Relaxed structures from a DFT study of S on O's site in In2O3 (Ia-3)

They can include metastable forms and reference structures, such as a clean host or a free molecule. Learned potentials proposed many of the starting structures, and made any amorphous part.

A periodic cell (In64O95S), relaxed in r2SCAN:
160
Lattice="-10.1569 0 10.1569 -10.1569 0 -10.1569 0 -10.1569 -10.1569" pbc="T T T"
O -8.951 -9.041 -16.822
O -11.702 -8.976 -16.332
In -10.163 -7.606 -15.601
In -7.624 -9.843 -15.269
O -13.659 -8.967 -14.119
O -9.114 -8.644 -14.085
O -11.269 -6.646 -14.039
O -6.309 -9.063 -13.722
In -7.762 -7.633 -12.852
In -14.89 -10.156 -12.695
In -4.748 -10.128 -12.673
In -12.694 -7.62 -12.695
In -10.517 -5.066 -12.698
O -8.99 -6.192 -11.75
O -11.364 -9.047 -11.727
O -14.124 -8.58 -11.358
S -6.007 -6.767 -11.42
O -11.276 -3.505 -11.352
O -8.613 -8.971 -11.296
O -3.876 -8.657 -11.275
O -11.735 -6.279 -11.271
In -10.157 -7.616 -10.504
In -2.483 -9.855 -10.16
In -12.699 -9.806 -10.157
In -12.699 -4.738 -10.159
In -7.633 -5.385 -10.131
In -15.237 -7.615 -9.82
In -10.154 -2.546 -9.813
In -4.944 -7.731 -9.553
O -16.803 -8.955 -9.052
O -6.639 -9 -8.973
O -11.268 -8.583 -8.957
O -1.092 -8.604 -8.951
O -9.034 -6.642 -8.96
O -13.669 -6.278 -9.048
O -3.443 -6.283 -8.961
O -8.587 -3.876 -9.032
O -14.114 -3.512 -8.956
O -11.709 -1.219 -9.028
O -14.036 -9.042 -8.594
O -16.438 -6.189 -8.596
O -11.347 -3.976 -8.587
O -8.95 -1.125 -8.586
O -3.805 -9.127 -8.472
O -6.259 -6.212 -8.491
In -15.576 -10.153 -7.627
In -10.507 -10.156 -7.614
In -17.774 -7.615 -7.63
In -12.701 -7.621 -7.624
In -7.623 -7.618 -7.591
In -2.482 -7.628 -7.57
In -14.895 -5.085 -7.623
In -9.812 -5.085 -7.607
In -4.723 -5.076 -7.582
In -12.687 -2.558 -7.613
In -7.608 -2.54 -7.616
In -10.486 -0.017 -7.61
O -11.353 -6.204 -6.652
O -16.435 -3.955 -6.669
O -8.967 -9.042 -6.639
O -1.191 -6.176 -6.634
O -6.271 -3.95 -6.633
O -14.031 -1.141 -6.637
O -16.353 -8.589 -6.302
O -6.189 -8.598 -6.255
O -14.123 -6.658 -6.297
O -3.944 -6.662 -6.251
O -9.038 -3.511 -6.279
O -11.271 -1.579 -6.272
O -11.738 -8.958 -6.188
O -18.762 -6.274 -6.219
O -8.599 -6.276 -6.178
O -13.666 -3.893 -6.195
O -3.505 -3.874 -6.183
O -6.643 -1.205 -6.206
In -10.164 -7.623 -5.412
In -15.227 -2.533 -5.448
In -5.077 -2.529 -5.411
In -7.618 -9.808 -5.068
In -12.677 -5.431 -5.096
In -2.544 -5.42 -5.062
In -17.806 -4.71 -5.12
In -7.614 -4.734 -5.075
In -12.694 -0.354 -5.072
In -15.254 -7.609 -4.752
In -5.075 -7.622 -4.723
In -10.151 -2.552 -4.734
O -16.828 -6.247 -4.06
O -6.645 -6.274 -3.962
O -11.721 -3.882 -3.967
O -1.583 -3.871 -3.959
O -8.589 -1.21 -3.964
O -13.688 -8.937 -3.94
O -9.034 -8.58 -3.88
O -11.274 -6.658 -3.869
O -6.189 -3.506 -3.874
O -16.392 -3.437 -3.93
O -14.12 -1.58 -3.878
O -3.975 -1.547 -3.872
O -14.019 -6.16 -3.567
O -6.274 -9.038 -3.501
O -3.881 -6.198 -3.497
O -8.954 -3.969 -3.506
O -19.129 -3.949 -3.522
O -11.354 -1.123 -3.511
In -15.511 -4.908 -2.704
In -9.814 -10.144 -2.544
In -12.718 -7.607 -2.517
In -7.616 -7.613 -2.537
In -10.505 -5.08 -2.541
In -5.423 -5.079 -2.536
In -17.805 -2.515 -2.533
In -12.677 -2.523 -2.533
In -7.612 -2.539 -2.538
In -2.551 -2.533 -2.538
In -9.829 -0.033 -2.522
O -11.329 -9.028 -1.576
O -8.965 -6.191 -1.572
O -3.882 -3.97 -1.57
O -14.019 -3.917 -1.584
O -16.44 -1.095 -1.573
O -6.276 -1.104 -1.563
O -6.198 -6.642 -1.199
O -11.269 -3.51 -1.194
O -19.217 -1.553 -1.192
O -9.035 -1.583 -1.193
O -8.577 -8.952 -1.116
O -11.742 -6.27 -1.11
O -6.648 -3.877 -1.114
O -16.82 -3.832 -1.139
O -13.666 -1.186 -1.112
O -3.505 -1.224 -1.105
In -10.155 -7.617 -0.347
In -15.242 -2.527 -0.347
In -5.076 -2.543 -0.341
In -7.622 -5.418 -0.006
In -12.706 -4.735 0.004
In -17.775 -0.337 -0.001
In -7.615 -0.329 -0.003
In -10.162 -2.535 0.346
O -8.596 -3.88 1.108
O -11.733 -1.194 1.117
O -9.047 -6.644 1.189
O -14.128 -3.522 1.192
O -16.348 -1.566 1.197
O -6.197 -1.584 1.197
O -11.364 -3.955 1.57
O -8.964 -1.106 1.564
In -9.821 -5.074 2.522
In -12.704 -2.534 2.539
In -7.628 -2.538 2.524
In -5.437 -0.045 2.581
O -14.04 -1.111 3.511
O -9.06 -3.494 3.865
O -11.284 -1.563 3.883
O -6.667 -1.208 3.972
In -12.711 -0.33 5.091
In -10.172 -2.528 5.42
O -8.603 -1.187 6.193
O -11.365 -1.106 6.651
